Relaxed structures from a DFT study of Ni on Ge's site at the 30° Shockley partial in Ge (Fd-3m)

They can include metastable forms and reference structures, such as a clean host or a free molecule. Learned potentials proposed many of the starting structures, and made any amorphous part.

The defect in the perfect supercell (Ge575Ni, charge -2, net moment 2 μB), relaxed in r2SCAN:
576
Lattice="20.8635 -19.6703 0 20.8635 19.6703 0 0 0 16.0607" pbc="T T T"
Ge 20.861 -17.216 -0.001
Ge 23.178 -16.394 0
Ge 16.225 -13.941 -0.001
Ge 23.18 -13.935 0.002
Ge 18.543 -13.117 0
Ge 25.496 -13.113 0.002
Ge 11.591 -10.659 -0.001
Ge 18.544 -10.658 0.001
Ge 25.499 -10.655 0.005
Ge 13.908 -9.837 0
Ge 20.862 -9.837 0.003
Ge 27.812 -9.831 0.003
Ge 13.909 -7.378 0
Ge 20.861 -7.377 0.003
Ge 27.78 -7.374 0.03
Ge 9.273 -6.556 -0.001
Ge 16.226 -6.556 0.001
Ge 23.178 -6.559 0.006
Ge 30.083 -6.573 0.013
Ge 9.273 -4.096 -0.001
Ge 16.227 -4.097 0.001
Ge 23.184 -4.1 0.004
Ge 30.148 -4.114 0.011
Ge 4.635 -3.278 -0.002
Ge 11.591 -3.274 0
Ge 18.546 -3.277 0.002
Ge 25.504 -3.284 0.003
Ge 4.636 -0.819 -0.001
Ge 11.592 -0.815 0.001
Ge 18.546 -0.818 0.001
Ge 25.504 -0.824 0.002
Ge 6.954 0.004 0
Ge 13.909 0.008 0.001
Ge 20.865 0.001 0.001
Ge 27.823 -0.007 0.001
Ge 6.956 2.463 0.001
Ge 13.909 2.467 0
Ge 20.863 2.46 -0.001
Ge 27.819 2.452 0
Ge 9.273 3.288 0.002
Ge 16.227 3.288 -0.001
Ge 23.182 3.278 0
Ge 30.138 3.271 -0.001
Ge 9.276 5.747 0
Ge 30.136 5.73 -0.002
Ge 11.591 6.58 0
Ge 32.454 6.552 -0.002
Ge 33.635 -6.58 1.936
Ge 19.7 -16.397 2.006
Ge 19.702 -13.938 2.008
Ge 26.662 -13.929 2.009
Ge 15.066 -13.118 2.006
Ge 22.019 -13.116 2.009
Ge 15.067 -10.659 2.007
Ge 22.021 -10.657 2.011
Ge 28.983 -10.644 2.008
Ge 10.432 -9.837 2.006
Ge 17.384 -9.837 2.009
Ge 24.337 -9.835 2.013
Ge 31.301 -9.819 2
Ge 10.434 -7.377 2.005
Ge 17.384 -7.377 2.01
Ge 24.32 -7.376 2.025
Ge 31.296 -7.357 2.005
Ge 12.75 -6.556 2.007
Ge 19.702 -6.558 2.011
Ge 26.63 -6.559 2.029
Ge 5.796 -4.097 2.006
Ge 12.75 -4.096 2.008
Ge 19.705 -4.099 2.01
Ge 26.66 -4.101 2.015
Ge 33.595 -4.12 1.987
Ge 8.114 -3.276 2.007
Ge 15.068 -3.275 2.008
Ge 22.023 -3.28 2.011
Ge 28.982 -3.284 2.006
Ge 35.919 -3.299 1.986
Ge 1.157 -0.822 2.005
Ge 8.115 -0.817 2.008
Ge 15.068 -0.815 2.008
Ge 22.024 -0.821 2.009
Ge 28.978 -0.827 2.012
Ge 35.925 -0.839 1.999
Ge 3.474 0 2.007
Ge 10.432 0.006 2.009
Ge 17.387 0.004 2.008
Ge 24.343 -0.003 2.009
Ge 31.3 -0.013 2
Ge 38.241 -0.011 2.002
Ge 31.295 2.446 2.007
Ge 38.246 2.449 2.005
Ge 3.478 2.459 2.007
Ge 10.433 2.466 2.008
Ge 17.385 2.463 2.006
Ge 24.342 2.456 2.007
Ge 5.795 3.282 2.009
Ge 12.75 3.29 2.008
Ge 19.704 3.282 2.006
Ge 26.661 3.275 2.007
Ge 33.612 3.269 2.004
Ge 12.749 5.749 2.005
Ge 19.701 5.741 2.003
Ge 26.659 5.734 2.006
Ge 33.612 5.729 2.006
Ge 8.115 6.567 2.008
Ge 15.065 6.576 2.001
Ge 22.021 6.559 2.005
Ge 28.978 6.554 2.006
Ge 15.053 9.037 1.982
Ge 22.02 9.018 2.002
Ge 28.977 9.013 2.005
Ge 17.376 9.844 1.999
Ge 24.339 9.835 2.005
Ge 17.366 12.302 1.973
Ge 24.342 12.295 2.003
Ge 19.692 13.11 1.997
Ge 26.66 13.114 2.005
Ge 19.698 15.569 1.998
Ge 22.017 16.389 2.004
Ge 20.862 -17.215 4.014
Ge 23.18 -16.392 4.015
Ge 16.225 -13.94 4.015
Ge 23.183 -13.933 4.016
Ge 18.542 -13.117 4.016
Ge 25.5 -13.11 4.017
Ge 11.59 -10.659 4.014
Ge 18.543 -10.658 4.017
Ge 25.503 -10.651 4.019
Ge 13.907 -9.837 4.015
Ge 20.86 -9.836 4.019
Ge 27.822 -9.831 4.018
Ge 13.907 -7.377 4.015
Ge 20.853 -7.377 4.025
Ge 27.819 -7.372 4.024
Ge 9.276 -6.556 4.013
Ge 16.224 -6.556 4.016
Ge 23.168 -6.558 4.03
Ge 30.143 -6.561 4.023
Ge 9.274 -4.096 4.014
Ge 16.226 -4.097 4.016
Ge 23.181 -4.099 4.021
Ge 30.138 -4.102 4.018
Ge 37.08 -4.104 4
Ge 4.635 -3.278 4.013
Ge 11.591 -3.275 4.015
Ge 18.545 -3.278 4.017
Ge 25.501 -3.28 4.021
Ge 32.461 -3.29 4.005
Ge 4.637 -0.819 4.014
Ge 11.592 -0.815 4.016
Ge 18.546 -0.819 4.015
Ge 25.501 -0.822 4.019
Ge 32.452 -0.832 4.012
Ge 39.404 -0.827 4.01
Ge 6.955 0.004 4.015
Ge 13.909 0.007 4.016
Ge 20.864 0 4.016
Ge 27.821 -0.004 4.018
Ge 34.771 -0.012 4.008
Ge 34.77 2.447 4.013
Ge 6.957 2.463 4.016
Ge 13.909 2.466 4.016
Ge 20.863 2.459 4.014
Ge 27.818 2.455 4.017
Ge 9.274 3.287 4.017
Ge 16.227 3.286 4.013
Ge 23.183 3.278 4.014
Ge 30.137 3.273 4.014
Ge 37.087 3.271 4.013
Ge 9.275 5.746 4.016
Ge 16.223 5.746 4.008
Ge 23.182 5.737 4.012
Ge 30.135 5.732 4.014
Ge 11.593 6.57 4.016
Ge 18.543 6.562 4.011
Ge 25.5 6.555 4.013
Ge 32.454 6.552 4.013
Ge 11.59 9.03 4.011
Ge 18.539 9.021 4.005
Ge 25.501 9.014 4.011
Ge 13.912 9.845 4.005
Ge 20.86 9.837 4.01
Ge 27.819 9.834 4.012
Ge 13.893 12.303 3.983
Ge 20.86 12.296 4.003
Ge 27.824 12.294 4.01
Ge 16.219 13.106 3.994
Ge 23.181 13.113 4.01
Ge 23.181 15.572 4.011
Ge 18.537 16.384 4.008
Ge 20.859 19.666 4.013
Ge 19.702 -16.395 6.022
Ge 19.704 -13.936 6.023
Ge 26.663 -13.928 6.025
Ge 15.065 -13.118 6.022
Ge 22.022 -13.114 6.024
Ge 15.066 -10.659 6.023
Ge 22.024 -10.655 6.026
Ge 28.983 -10.645 6.029
Ge 10.431 -9.837 6.022
Ge 17.383 -9.837 6.024
Ge 24.342 -9.834 6.028
Ge 10.432 -7.377 6.022
Ge 17.379 -7.377 6.026
Ge 24.344 -7.374 6.031
Ge 31.298 -7.368 6.039
Ge 12.749 -6.556 6.023
Ge 19.694 -6.557 6.029
Ge 26.666 -6.559 6.035
Ge 33.622 -6.562 6.012
Ge 5.798 -4.097 6.02
Ge 12.75 -4.096 6.023
Ge 19.703 -4.098 6.026
Ge 26.663 -4.1 6.029
Ge 33.608 -4.104 6.021
Ge 8.115 -3.275 6.022
Ge 15.067 -3.275 6.024
Ge 22.022 -3.278 6.027
Ge 28.984 -3.286 6.029
Ge 35.93 -3.29 6.017
Ge 1.158 -0.821 6.02
Ge 8.116 -0.816 6.023
Ge 15.068 -0.815 6.024
Ge 22.023 -0.819 6.025
Ge 28.979 -0.826 6.027
Ge 35.927 -0.83 6.019
Ge 3.476 0.001 6.022
Ge 10.433 0.007 6.024
Ge 17.387 0.002 6.023
Ge 24.342 -0.001 6.026
Ge 31.299 -0.009 6.023
Ge 38.245 -0.008 6.02
Ge 3.479 2.46 6.023
Ge 10.434 2.466 6.024
Ge 17.386 2.461 6.021
Ge 24.341 2.458 6.023
Ge 31.294 2.45 6.023
Ge 38.247 2.451 6.021
Ge 5.796 3.283 6.024
Ge 12.751 3.289 6.024
Ge 19.705 3.28 6.021
Ge 26.66 3.277 6.024
Ge 33.613 3.271 6.021
Ge 12.749 5.748 6.025
Ge 19.703 5.738 6.018
Ge 26.659 5.735 6.022
Ge 33.612 5.73 6.022
Ge 8.117 6.566 6.026
Ge 15.069 6.565 6.019
Ge 22.023 6.557 6.019
Ge 28.977 6.555 6.022
Ge 15.063 9.024 6.017
Ge 22.023 9.016 6.016
Ge 28.977 9.014 6.021
Ge 10.44 9.843 6.029
Ge 17.384 9.838 6.016
Ge 24.342 9.835 6.018
Ge 17.381 12.298 6.006
Ge 24.351 12.294 6.012
Ge 19.703 13.111 6.012
Ge 26.666 13.114 6.016
Ge 19.7 15.57 6.016
Ge 22.019 16.39 6.019
Ge 20.863 -17.214 8.03
Ge 23.181 -16.391 8.031
Ge 16.226 -13.939 8.03
Ge 23.184 -13.932 8.032
Ge 18.543 -13.116 8.031
Ge 25.502 -13.109 8.034
Ge 11.59 -10.659 8.03
Ge 18.544 -10.657 8.031
Ge 25.506 -10.65 8.036
Ge 13.907 -9.837 8.031
Ge 20.862 -9.836 8.033
Ge 27.826 -9.83 8.041
Ge 13.906 -7.378 8.032
Ge 20.86 -7.377 8.033
Ge 27.831 -7.37 8.046
Ge 9.274 -6.556 8.029
Ge 16.222 -6.556 8.033
Ge 23.178 -6.558 8.035
Ge 9.274 -4.096 8.03
Ge 16.226 -4.097 8.032
Ge 23.183 -4.099 8.034
Ge 30.142 -4.102 8.041
Ge 37.085 -4.103 8.031
Ge 4.637 -3.276 8.027
Ge 11.591 -3.275 8.031
Ge 18.544 -3.277 8.033
Ge 25.503 -3.282 8.037
Ge 32.464 -3.291 8.041
Ge 4.638 -0.817 8.029
Ge 11.592 -0.815 8.032
Ge 18.545 -0.818 8.032
Ge 25.502 -0.823 8.033
Ge 32.454 -0.832 8.033
Ge 39.406 -0.826 8.029
Ge 6.956 0.005 8.03
Ge 13.909 0.008 8.032
Ge 20.864 0.002 8.032
Ge 27.822 -0.006 8.036
Ge 34.773 -0.011 8.031
Ge 34.771 2.448 8.029
Ge 6.958 2.464 8.032
Ge 13.908 2.468 8.034
Ge 20.863 2.46 8.03
Ge 27.819 2.453 8.031
Ge 9.275 3.288 8.033
Ge 16.229 3.283 8.028
Ge 23.182 3.279 8.031
Ge 30.138 3.272 8.032
Ge 37.088 3.272 8.03
Ge 9.277 5.748 8.036
Ge 16.227 5.741 8.027
Ge 23.18 5.738 8.028
Ge 30.135 5.732 8.03
Ge 11.595 6.572 8.036
Ge 18.546 6.559 8.025
Ge 25.499 6.557 8.029
Ge 32.453 6.552 8.03
Ge 11.594 9.031 8.043
Ge 18.545 9.017 8.024
Ge 25.499 9.016 8.027
Ge 13.917 9.845 8.031
Ge 20.865 9.836 8.023
Ge 27.818 9.835 8.028
Ge 13.903 12.303 8.034
Ge 20.883 12.296 8.011
Ge 27.82 12.294 8.028
Ge 16.229 13.107 8.02
Ge 23.195 13.114 8.017
Ge 23.184 15.573 8.025
Ge 18.541 16.385 8.027
Ge 20.86 19.668 8.029
Ge 30.158 -6.561 8.067
Ge 19.702 -16.395 10.038
Ge 19.704 -13.936 10.038
Ge 26.665 -13.926 10.042
Ge 15.066 -13.118 10.038
Ge 22.021 -13.114 10.039
Ge 15.067 -10.659 10.038
Ge 22.024 -10.655 10.04
Ge 10.431 -9.837 10.037
Ge 17.384 -9.836 10.039
Ge 24.341 -9.834 10.043
Ge 10.431 -7.377 10.038
Ge 17.384 -7.377 10.039
Ge 24.34 -7.375 10.041
Ge 12.748 -6.556 10.039
Ge 19.701 -6.557 10.04
Ge 5.796 -4.096 10.036
Ge 12.75 -4.096 10.039
Ge 19.705 -4.098 10.04
Ge 26.666 -4.102 10.043
Ge 8.114 -3.275 10.037
Ge 15.067 -3.275 10.04
Ge 22.024 -3.279 10.041
Ge 35.927 -3.295 10.046
Ge 1.161 -0.82 10.036
Ge 8.115 -0.816 10.038
Ge 15.068 -0.815 10.04
Ge 22.024 -0.82 10.04
Ge 28.982 -0.83 10.043
Ge 35.929 -0.836 10.04
Ge 3.478 0.003 10.037
Ge 10.433 0.008 10.039
Ge 17.386 0.004 10.039
Ge 24.343 -0.002 10.041
Ge 31.302 -0.015 10.047
Ge 38.245 -0.008 10.038
Ge 31.296 2.446 10.039
Ge 3.48 2.461 10.038
Ge 10.434 2.468 10.041
Ge 17.385 2.463 10.038
Ge 24.341 2.457 10.038
Ge 38.248 2.451 10.037
Ge 5.797 3.285 10.04
Ge 12.75 3.295 10.042
Ge 19.704 3.283 10.037
Ge 26.66 3.275 10.039
Ge 33.613 3.27 10.038
Ge 19.701 5.742 10.037
Ge 26.658 5.734 10.037
Ge 33.612 5.729 10.037
Ge 12.75 5.756 10.048
Ge 8.119 6.57 10.045
Ge 15.072 6.569 10.034
Ge 22.021 6.559 10.035
Ge 28.977 6.554 10.037
Ge 15.064 9.027 10.046
Ge 22.021 9.018 10.034
Ge 28.976 9.013 10.037
Ge 17.388 9.839 10.027
Ge 24.34 9.836 10.034
Ge 17.424 12.297 10.01
Ge 24.343 12.296 10.033
Ge 19.731 13.112 10.014
Ge 26.66 13.114 10.035
Ge 19.706 15.571 10.034
Ge 22.022 16.392 10.033
Ge 28.99 -10.641 10.05
Ge 31.309 -9.815 10.059
Ge 31.323 -7.356 10.089
Ge 26.659 -6.56 10.05
Ge 33.666 -6.577 10.086
Ge 33.607 -4.118 10.056
Ge 28.988 -3.289 10.055
Ge 20.864 -17.213 12.045
Ge 23.181 -16.391 12.046
Ge 16.226 -13.94 12.045
Ge 23.183 -13.932 12.047
Ge 18.543 -13.116 12.046
Ge 25.5 -13.11 12.049
Ge 11.59 -10.659 12.045
Ge 18.545 -10.657 12.046
Ge 25.505 -10.651 12.05
Ge 13.908 -9.837 12.046
Ge 20.862 -9.836 12.048
Ge 13.908 -7.378 12.046
Ge 20.861 -7.377 12.048
Ge 9.273 -6.556 12.045
Ge 16.225 -6.556 12.047
Ge 23.179 -6.558 12.05
Ge 9.273 -4.096 12.045
Ge 16.227 -4.097 12.047
Ge 23.185 -4.099 12.049
Ge 4.636 -3.276 12.043
Ge 11.591 -3.274 12.046
Ge 18.545 -3.277 12.047
Ge 4.638 -0.817 12.045
Ge 11.591 -0.815 12.047
Ge 18.546 -0.818 12.047
Ge 25.504 -0.824 12.048
Ge 39.41 -0.825 12.044
Ge -0.002 -0.001 12.043
Ge 6.956 0.006 12.046
Ge 13.909 0.008 12.047
Ge 20.865 0.001 12.047
Ge 34.769 -0.015 12.049
Ge 34.771 2.444 12.044
Ge 6.959 2.466 12.047
Ge 13.909 2.467 12.048
Ge 20.863 2.46 12.045
Ge 27.819 2.452 12.046
Ge 9.276 3.294 12.048
Ge 16.227 3.288 12.046
Ge 23.182 3.279 12.046
Ge 30.138 3.271 12.046
Ge 37.087 3.271 12.045
Ge 16.223 5.747 12.045
Ge 23.18 5.738 12.044
Ge 30.136 5.731 12.044
Ge 18.542 6.566 12.043
Ge 25.499 6.556 12.044
Ge 32.454 6.552 12.045
Ge 18.538 9.025 12.044
Ge 25.499 9.016 12.043
Ge 20.859 9.839 12.041
Ge 27.817 9.835 12.044
Ge 13.928 9.912 12.039
Ge 20.864 12.298 12.04
Ge 27.819 12.294 12.044
Ge 16.26 13.098 11.996
Ge 23.182 13.114 12.041
Ge 23.181 15.573 12.043
Ge 18.538 16.388 12.04
Ge 27.82 -9.828 12.057
Ge 27.83 -7.369 12.054
Ge 30.158 -6.578 12.12
Ge 30.157 -4.118 12.053
Ge 37.091 -4.114 12.055
Ge 25.505 -3.284 12.052
Ge 32.487 -3.321 12.1
Ge 32.458 -0.856 12.051
Ge 27.824 -0.008 12.051
Ge 9.282 5.755 12.053
Ge 11.597 6.599 12.056
Ge 11.609 9.066 12.078
Ge 13.943 12.383 12.164
Ni 33.552 -6.641 13.948
Ge 35.869 -3.321 14.044
Ge 35.927 -0.857 14.048
Ge 38.239 -0.012 14.05
Ge 15.048 9.039 14.049
Ge 22.019 9.019 14.049
Ge 17.372 9.851 14.047
Ge 17.375 12.312 14.043
Ge 24.341 12.295 14.049
Ge 19.697 13.109 14.048
Ge 19.7 15.569 14.048
Ge 22.017 16.389 14.05
Ge 19.701 -16.395 14.052
Ge 19.704 -13.936 14.053
Ge 26.659 -13.933 14.056
Ge 15.066 -13.118 14.052
Ge 22.021 -13.114 14.054
Ge 15.067 -10.659 14.053
Ge 22.024 -10.655 14.056
Ge 28.988 -10.647 14.06
Ge 10.431 -9.837 14.052
Ge 17.385 -9.837 14.054
Ge 24.341 -9.834 14.057
Ge 31.282 -9.761 14.069
Ge 10.432 -7.377 14.052
Ge 17.385 -7.378 14.054
Ge 24.339 -7.375 14.057
Ge 31.382 -7.292 14.149
Ge 12.749 -6.556 14.053
Ge 19.702 -6.558 14.056
Ge 26.656 -6.562 14.061
Ge 33.617 -4.352 14.055
Ge 5.796 -4.097 14.051
Ge 12.75 -4.096 14.054
Ge 19.705 -4.098 14.055
Ge 26.668 -4.103 14.058
Ge 8.113 -3.275 14.053
Ge 15.068 -3.275 14.054
Ge 22.024 -3.28 14.056
Ge 28.992 -3.294 14.059
Ge 1.157 -0.823 14.051
Ge 8.115 -0.816 14.053
Ge 15.068 -0.815 14.054
Ge 22.024 -0.821 14.055
Ge 28.983 -0.835 14.056
Ge 3.474 -0.001 14.052
Ge 10.432 0.008 14.054
Ge 17.387 0.004 14.054
Ge 24.344 -0.003 14.055
Ge 31.303 -0.015 14.054
Ge 31.296 2.445 14.052
Ge 38.248 2.448 14.051
Ge 3.476 2.457 14.053
Ge 10.434 2.467 14.055
Ge 17.385 2.464 14.053
Ge 24.341 2.456 14.053
Ge 5.793 3.28 14.054
Ge 12.75 3.293 14.054
Ge 19.704 3.283 14.053
Ge 26.661 3.275 14.053
Ge 33.613 3.269 14.051
Ge 19.701 5.742 14.05
Ge 26.658 5.734 14.052
Ge 33.613 5.729 14.052
Ge 12.751 5.753 14.056
Ge 8.109 6.567 14.057
Ge 15.067 6.58 14.051
Ge 22.02 6.56 14.051
Ge 28.977 6.553 14.052
Ge 28.977 9.013 14.051
Ge 24.338 9.836 14.05
Ge 26.659 13.114 14.051
Ge 13.787 12.383 15.852
Ge 37.079 -4.119 16.033
Ge 32.482 -3.322 16.002
Ge 34.766 -0.019 16.05
Ge 11.597 9.039 16.046
Ge 13.901 9.911 16.046
Ge 16.155 13.092 16.037
Ge 32.453 -0.858 16.056
Ge 39.404 -0.83 16.055
Ge 34.77 2.441 16.057
Ge 37.086 3.269 16.058
Ge 16.222 5.748 16.056
Ge 23.18 5.738 16.058
Ge 18.542 6.566 16.057
Ge 25.499 6.556 16.059
Ge 18.536 9.025 16.051
Ge 25.499 9.015 16.058
Ge 20.857 9.838 16.056
Ge 27.817 9.834 16.059
Ge 20.863 12.297 16.054
Ge 27.819 12.294 16.058
Ge 23.181 13.113 16.057
Ge 23.18 15.572 16.057
Ge 18.529 16.382 16.054
Ge 20.857 19.666 16.058
